Relaxed surfaces of C3Ti4Bi (P63/mmc)

Miller indices refer to the conventional cell with roughly a = 3.2 Å, c = 23.1 Å. A slab's termination, or an adsorbate's site, needn't be the most stable one. Unless it was free, the lattice is the bulk crystal's, which may come from another functional.

A (0001) slab (4 Bi, 12 C and 16 Ti atoms), relaxed in r2SCAN:
32
Lattice="3.1746 0 0 0 5.4986 0 0 0 38.3736" pbc="T T F"
Bi 1.587 0.834 7.384
Ti 0 0.016 9.75
Ti 1.587 2.734 9.733
C 0 1.853 10.729
C 1.587 4.584 10.734
Ti 1.587 0.915 12.099
Ti 0 3.679 12.086
C 0 0.006 13.258
C 1.587 2.753 13.253
Ti 0 1.839 14.434
Ti 1.587 4.587 14.434
C 1.587 0.923 15.776
C 0 3.671 15.772
Ti 0 0.004 16.771
Ti 1.587 2.756 16.77
Bi 0 1.839 19.188
Bi 1.587 4.589 19.186
Ti 0 0.006 21.604
Ti 1.587 2.753 21.602
C 1.587 0.921 22.601
C 0 3.672 22.597
Ti 0 1.837 23.94
Ti 1.587 4.588 23.939
C 0 0.004 25.121
C 1.587 2.755 25.116
Ti 1.587 0.93 26.287
Ti 0 3.665 26.275
C 0 1.834 27.64
C 1.587 4.602 27.645
Ti 1.587 2.766 28.624
Ti 0 5.484 28.641
Bi 0 3.583 30.989

A (10-12) slab (8 Bi, 24 C and 32 Ti atoms), relaxed in r2SCAN with the first 38 atoms held:
64
Lattice="3.1746 0 0 0 24.3038 0 0 0 29.6782" pbc="T T F"
Ti 0 13.705 11.616
C 0 7.423 12.039
Ti 0 23.372 11.98
C 1.587 12.527 12.283
Ti 1.587 20.881 12.342
Ti 1.587 6.245 12.706
Ti 0 18.397 12.706
Ti 0 11.013 12.873
Bi 0 3.692 13.054
C 1.587 0.167 13.176
C 1.587 9.664 13.5
C 0 21.816 13.5
C 1.587 19.16 13.824
Bi 0 15.636 13.946
Ti 0 8.315 14.128
Ti 0 0.931 14.294
Ti 1.587 13.083 14.294
C 1.587 6.801 14.717
Ti 1.587 22.75 14.658
C 0 11.905 14.961
Ti 0 20.259 15.02
Ti 0 5.623 15.384
Ti 1.587 17.775 15.384
Ti 1.587 10.391 15.551
Bi 1.587 3.07 15.732
C 0 23.849 15.854
C 0 9.042 16.178
C 1.587 21.194 16.178
C 0 18.538 16.502
Bi 1.587 15.014 16.624
Ti 1.587 7.693 16.806
Ti 1.587 0.309 16.972
Ti 0 12.461 16.972
Ti 0 22.128 17.336
C 0 6.179 17.395
C 1.587 11.283 17.639
Ti 1.587 19.637 17.698
Ti 1.587 5.001 18.062
Bi 0 16.795 7.712
Ti 0 19.612 7.681
C 1.587 20.521 8.503
Ti 1.587 14.253 9.138
C 0 13.047 9.572
Ti 0 21.423 9.865
Ti 1.587 18.952 10.017
Ti 1.587 11.595 10.385
C 0 10.224 10.85
C 1.587 22.493 10.842
Bi 1.587 16.318 11.015
C 0 19.786 11.181
Ti 1.587 8.916 11.575
Ti 0 9.79 18.104
C 1.587 23.223 18.497
Bi 0 2.387 18.663
C 1.587 8.482 18.829
C 0 20.516 18.836
Ti 0 7.111 19.294
Ti 0 24.058 19.661
Ti 1.587 21.587 19.814
C 1.587 5.659 20.106
Ti 0 4.453 20.54
C 0 22.489 21.176
Bi 1.587 1.91 21.966
Ti 1.587 23.397 21.997

A (10-11) slab (8 Bi, 24 C and 32 Ti atoms), relaxed in r2SCAN with the first 40 atoms held:
64
Lattice="3.1746 0 0 1.5873 23.8327 0 0 0 30.3527" pbc="T T F"
Bi 1.587 17.108 11.624
C 3.175 11.123 11.851
Ti 1.587 21.823 12.171
Ti 3.175 14.61 12.256
C 3.175 1.651 12.596
Ti 1.587 9.853 12.626
Ti 3.175 19.395 12.812
C 1.587 13.514 13.052
C 3.175 22.881 13.217
C 3.175 8.416 13.382
Ti 1.587 2.535 13.622
Ti 3.175 12.076 13.807
C 1.587 20.279 13.837
Ti 1.587 7.32 14.177
Ti 3.175 0.107 14.262
Bi 3.175 16.791 14.355
C 1.587 10.806 14.582
Bi 3.175 4.822 14.81
Ti 3.175 21.506 14.902
Ti 1.587 14.293 14.987
C 1.587 1.334 15.327
Ti 3.175 9.536 15.357
Ti 1.587 19.078 15.543
C 3.175 13.197 15.782
C 1.587 22.564 15.948
C 1.587 8.098 16.113
Ti 3.175 2.218 16.353
Ti 1.587 11.759 16.538
C 3.175 19.962 16.568
Ti 3.175 7.003 16.908
Ti 3.175 23.623 16.993
Bi 1.587 16.474 17.086
C 3.175 10.489 17.313
Bi 1.587 4.505 17.541
Ti 1.587 21.188 17.633
Ti 3.175 13.976 17.718
C 3.175 1.016 18.058
Ti 1.587 9.219 18.088
C 1.587 12.88 18.513
C 3.175 22.247 18.679
Ti 3.175 20.052 7.716
Bi 3.175 17.289 8.184
C 1.587 21.03 8.442
Ti 3.175 22.099 9.694
Ti 1.587 14.963 9.778
Ti 1.587 19.606 10.115
C 3.175 13.781 10.293
C 1.587 23.243 10.555
Ti 1.587 12.431 11.242
C 3.175 20.598 11.153
Ti 1.587 0.409 11.663
C 3.175 7.802 18.821
Ti 1.587 1.976 19.062
Ti 3.175 11.448 19.144
Ti 1.587 6.65 19.6
Ti 1.587 23.402 19.555
C 1.587 10.224 20.007
Bi 3.175 4.181 20.536
Ti 3.175 8.904 20.606
C 1.587 0.666 20.792
Ti 3.175 1.632 21.624
C 1.587 7.55 21.573
Ti 3.175 6.426 22.169
Bi 1.587 3.835 23.618

A (10-10) slab (8 Bi, 24 C and 32 Ti atoms), relaxed in r2SCAN with the first 40 atoms held:
64
Lattice="3.1746 0 0 0 23.6736 0 0 0 30.2793" pbc="T T F"
Ti 1.587 1.172 11.932
Ti 1.587 10.665 11.932
C 1.587 14.35 11.932
C 1.587 21.16 11.932
C 0 2.513 12.849
C 0 9.324 12.849
Ti 0 13.009 12.849
Bi 0 17.755 12.849
Ti 0 22.502 12.849
C 1.587 0 13.765
Ti 1.587 3.51 13.765
Ti 1.587 8.327 13.765
C 1.587 11.837 13.765
Ti 1.587 15.347 13.765
Ti 1.587 20.164 13.765
Ti 0 1.172 14.681
Bi 0 5.918 14.681
Ti 0 10.665 14.681
C 0 14.35 14.681
C 0 21.16 14.681
C 1.587 2.513 15.598
C 1.587 9.324 15.598
Ti 1.587 13.009 15.598
Bi 1.587 17.755 15.598
Ti 1.587 22.502 15.598
C 0 0 16.514
Ti 0 3.51 16.514
Ti 0 8.327 16.514
C 0 11.837 16.514
Ti 0 15.347 16.514
Ti 0 20.164 16.514
Ti 1.587 1.172 17.431
Bi 1.587 5.918 17.431
Ti 1.587 10.665 17.431
C 1.587 14.35 17.431
C 1.587 21.16 17.431
C 0 2.513 18.347
C 0 9.324 18.347
Ti 0 13.009 18.347
Ti 0 22.502 18.347
Bi 0 17.755 6.728
Ti 1.587 15.348 8.457
Ti 1.587 20.162 8.457
C 0 14.293 9.177
C 0 21.217 9.177
Bi 1.587 17.755 9.834
Ti 1.587 13.067 10.28
Ti 1.587 22.444 10.28
C 0 0.05 11.008
C 0 11.787 11.008
Ti 0 15.405 11.042
Ti 0 20.105 11.042
Ti 1.587 3.568 19.238
Ti 1.587 8.269 19.238
C 1.587 11.886 19.271
C 1.587 23.624 19.271
Ti 0 1.23 20
Ti 0 10.607 20
Bi 0 5.918 20.445
C 1.587 2.456 21.102
C 1.587 9.381 21.102
Ti 0 3.511 21.822
Ti 0 8.325 21.822
Bi 1.587 5.918 23.551

A (10-13) slab (8 Bi, 24 C and 32 Ti atoms), relaxed in r2SCAN with the first 37 atoms held:
64
Lattice="3.1746 0 0 1.5873 25.0693 0 0 0 29.9907" pbc="T T F"
Ti 3.175 9.873 11.919
C 1.587 8.464 12.399
Ti 1.587 19.741 12.446
Ti 3.175 22.257 12.352
Ti 3.175 17.232 12.542
Ti 3.175 7.056 12.879
C 1.587 5.488 13.303
Bi 3.175 14.355 13.481
Ti 1.587 11.779 13.554
C 1.587 17.872 13.736
C 3.175 20.547 13.697
C 1.587 23.222 13.659
Ti 3.175 4.245 13.841
Bi 1.587 1.669 13.914
C 3.175 10.536 14.091
Ti 1.587 8.968 14.516
Ti 1.587 21.352 14.948
Ti 3.175 23.861 14.852
C 3.175 7.56 14.995
Ti 3.175 18.837 15.042
Ti 1.587 16.328 15.139
Ti 1.587 6.151 15.475
C 3.175 4.583 15.899
Bi 1.587 13.45 16.077
Ti 3.175 10.874 16.15
C 3.175 16.967 16.332
C 1.587 19.642 16.293
C 3.175 22.317 16.255
Ti 1.587 3.341 16.437
Bi 3.175 0.765 16.51
C 1.587 9.632 16.688
Ti 3.175 8.064 17.112
Ti 1.587 22.957 17.448
Ti 3.175 20.447 17.545
C 1.587 6.655 17.592
Ti 1.587 17.932 17.639
Ti 3.175 5.247 18.071
Ti 3.175 18.945 7.743
C 1.587 19.793 8.622
Ti 1.587 18.093 9.971
Ti 3.175 20.565 10.052
Bi 1.587 15.275 10.271
C 1.587 21.512 11.13
Ti 3.175 12.679 11.189
C 3.175 18.781 11.193
C 1.587 11.39 11.404
C 1.587 3.695 18.482
Ti 1.587 9.953 18.749
C 1.587 21.41 18.816
C 3.175 18.686 18.862
Ti 3.175 2.396 18.99
Bi 3.175 12.451 19.021
C 3.175 8.722 19.24
Bi 3.175 24.829 19.345
Ti 1.587 7.186 19.578
Ti 1.587 19.642 19.95
Ti 3.175 22.112 20.063
C 3.175 5.806 20.158
Ti 1.587 4.383 20.463
C 3.175 2.855 21.106
Ti 1.587 1.611 21.414
C 3.175 20.391 21.402
Ti 1.587 21.205 22.316
Bi 1.587 24.005 22.582

A (10-13) slab (12 Bi, 36 C and 48 Ti atoms), relaxed in r2SCAN with the first 39 atoms held:
96
Lattice="3.1746 0 0 1.5873 25.0693 0 0 0 35.1832" pbc="T T F"
Ti 1.587 8.968 14.516
Ti 1.587 21.352 14.948
Ti 3.175 23.861 14.852
C 3.175 7.56 14.995
Ti 3.175 18.837 15.042
Ti 1.587 16.328 15.139
Ti 1.587 6.151 15.475
C 3.175 4.583 15.899
Bi 1.587 13.45 16.077
Ti 3.175 10.874 16.15
C 3.175 16.967 16.332
C 1.587 19.642 16.293
C 3.175 22.317 16.255
Ti 1.587 3.341 16.437
Bi 3.175 0.765 16.51
C 1.587 9.632 16.688
Ti 3.175 8.064 17.112
Ti 1.587 22.957 17.448
Ti 3.175 20.447 17.545
C 1.587 6.655 17.592
Ti 1.587 17.932 17.639
Ti 3.175 15.423 17.735
Ti 3.175 5.247 18.071
C 1.587 3.679 18.496
Ti 1.587 9.97 18.746
Bi 3.175 12.546 18.673
C 1.587 16.063 18.928
C 3.175 18.738 18.89
C 1.587 21.412 18.851
Ti 3.175 2.436 19.033
Bi 3.175 24.93 19.106
C 3.175 8.727 19.284
Ti 1.587 7.159 19.708
Ti 3.175 22.052 20.044
Ti 1.587 19.543 20.141
C 3.175 5.751 20.188
Ti 3.175 17.028 20.235
Ti 1.587 14.519 20.331
Ti 1.587 4.342 20.668
Ti 3.175 19.032 7.782
C 1.587 19.832 8.694
Ti 1.587 18.105 9.996
Bi 1.587 15.269 10.084
Ti 3.175 20.578 10.166
Ti 3.175 12.59 11.163
C 3.175 18.769 11.228
C 1.587 21.471 11.257
C 1.587 11.359 11.491
Ti 3.175 9.825 12.136
C 1.587 8.401 12.434
Ti 3.175 17.158 12.511
Ti 1.587 19.652 12.53
Ti 3.175 22.174 12.537
Ti 3.175 7.022 13.013
Bi 3.175 14.437 13.24
C 1.587 5.486 13.356
Bi 1.587 1.77 13.518
Ti 1.587 11.817 13.612
C 1.587 17.834 13.733
C 1.587 23.184 13.741
Ti 3.175 4.247 13.834
C 3.175 20.522 13.757
C 3.175 10.507 14.11
C 3.175 2.761 21.063
Ti 3.175 9.097 21.376
C 3.175 15.197 21.447
C 1.587 17.858 21.436
C 3.175 20.535 21.439
Ti 1.587 1.474 21.559
Bi 1.587 11.608 21.601
Bi 1.587 23.98 21.809
C 1.587 7.826 21.859
Ti 3.175 6.26 22.247
C 1.587 4.842 22.712
Ti 1.587 16.212 22.662
Ti 3.175 18.733 22.674
Ti 1.587 21.211 22.652
Ti 3.175 3.386 23.142
C 1.587 1.86 23.606
Ti 1.587 8.107 23.933
C 3.175 16.918 23.944
C 1.587 19.619 23.976
Ti 3.175 0.561 24.151
C 3.175 6.867 24.391
Bi 3.175 10.556 24.424
Bi 3.175 22.993 24.633
Ti 1.587 5.336 24.697
Ti 1.587 17.82 25.049
Ti 3.175 20.278 25.238
C 3.175 3.966 25.264
Ti 1.587 2.562 25.575
C 3.175 1.05 26.264
C 3.175 18.545 26.537
Ti 3.175 24.898 26.62
Ti 1.587 19.346 27.462
Bi 1.587 22.153 27.83
